Relaxed structures: Sr3CoIrO6

In Sr3CoIrO6, one Ir atom in 4 was replaced by Fe, Nb or Rh. All runs used one cell of 44 atoms, in which the atoms and the lattice relaxed.

Fe substituting for Ir in Sr3CoIrO6 (R-3c), 1 in 4, spin-polarized, relaxed in r2SCAN:
{"group": "R-3", "cell": {"a": 9.596, "c": 21.857}, "sites": [["Co", "6c", 0, 0, 0.1213], ["Co", "6c", 0, 0, 0.3736], ["Fe", "3a", 0, 0, 0], ["Ir", "3b", 0, 0, 0.5], ["Ir", "6c", 0, 0, 0.2492], ["O", "18f", 0.0191, 0.8538, 0.0544], ["O", "18f", 0.0211, 0.172, 0.8096], ["O", "18f", 0.023, 0.174, 0.3075], ["O", "18f", 0.0258, 0.8513, 0.5585], ["Sr", "18f", 0.0002, 0.6347, 0.1242], ["Sr", "18f", 0.0023, 0.6339, 0.625]]}

Fe substituting for Ir in Sr3CoIrO6 (R-3c), 1 in 4, spin-polarized, relaxed in PBEsol:
{"group": "R-3", "cell": {"a": 9.509, "c": 21.78}, "sites": [["Co", "6c", 0, 0, 0.1208], ["Co", "6c", 0, 0, 0.374], ["Fe", "3a", 0, 0, 0], ["Ir", "3b", 0, 0, 0.5], ["Ir", "6c", 0, 0, 0.2486], ["O", "18f", 0.0197, 0.8537, 0.0541], ["O", "18f", 0.0207, 0.1726, 0.8098], ["O", "18f", 0.021, 0.1727, 0.3077], ["O", "18f", 0.0231, 0.8496, 0.5588], ["Sr", "18f", 0.0003, 0.6354, 0.1242], ["Sr", "18f", 0.0016, 0.6337, 0.625]]}

Nb substituting for Ir in Sr3CoIrO6 (R-3c), 1 in 4, spin-polarized, relaxed in r2SCAN:
{"group": "R-3", "cell": {"a": 9.661, "c": 22.209}, "sites": [["Co", "6c", 0, 0, 0.134], ["Co", "6c", 0, 0, 0.3776], ["Ir", "3b", 0, 0, 0.5], ["Ir", "6c", 0, 0, 0.25], ["Nb", "3a", 0, 0, 0], ["O", "18f", 0.0202, 0.8485, 0.5573], ["O", "18f", 0.0204, 0.169, 0.3094], ["O", "18f", 0.0245, 0.1772, 0.8077], ["O", "18f", 0.0287, 0.8494, 0.0529], ["Sr", "18f", 0.0002, 0.6363, 0.1244], ["Sr", "18f", 0.0088, 0.3676, 0.3752]]}

Nb substituting for Ir in Sr3CoIrO6 (R-3c), 1 in 4, spin-polarized, relaxed in PBEsol:
{"group": "R-3", "cell": {"a": 9.577, "c": 22.011}, "sites": [["Co", "6c", 0, 0, 0.1266], ["Co", "6c", 0, 0, 0.3747], ["Ir", "3b", 0, 0, 0.5], ["Ir", "6c", 0, 0, 0.2495], ["Nb", "3a", 0, 0, 0], ["O", "18f", 0.0202, 0.1723, 0.3077], ["O", "18f", 0.0203, 0.8482, 0.5583], ["O", "18f", 0.0212, 0.1716, 0.8093], ["O", "18f", 0.0239, 0.8466, 0.0539], ["Sr", "18f", 0.0017, 0.6358, 0.1252], ["Sr", "18f", 0.0094, 0.367, 0.3753]]}

Rh substituting for Ir in Sr3CoIrO6 (R-3c), 1 in 4, spin-polarized, relaxed in r2SCAN:
{"group": "R-3", "cell": {"a": 9.606, "c": 22.017}, "sites": [["Co", "6c", 0, 0, 0.1264], ["Co", "6c", 0, 0, 0.3749], ["Ir", "3b", 0, 0, 0.5], ["Ir", "6c", 0, 0, 0.2505], ["O", "18f", 0.0195, 0.8489, 0.06], ["O", "18f", 0.0215, 0.1724, 0.8077], ["O", "18f", 0.0225, 0.85, 0.5582], ["O", "18f", 0.0228, 0.1725, 0.3085], ["Rh", "3a", 0, 0, 0], ["Sr", "18f", 0.0002, 0.6337, 0.1246], ["Sr", "18f", 0.0052, 0.6353, 0.6251]]}

Rh substituting for Ir in Sr3CoIrO6 (R-3c), 1 in 4, spin-polarized, relaxed in PBEsol:
{"group": "R-3", "cell": {"a": 9.524, "c": 21.917}, "sites": [["Co", "6c", 0, 0, 0.1263], ["Co", "6c", 0, 0, 0.3756], ["Ir", "3b", 0, 0, 0.5], ["Ir", "6c", 0, 0, 0.2496], ["O", "18f", 0.0204, 0.8487, 0.059], ["O", "18f", 0.0208, 0.8484, 0.5584], ["O", "18f", 0.0214, 0.1713, 0.3085], ["O", "18f", 0.0216, 0.1733, 0.8085], ["Rh", "3a", 0, 0, 0], ["Sr", "18f", 0.0003, 0.6342, 0.1245], ["Sr", "18f", 0.0037, 0.6349, 0.6252]]}
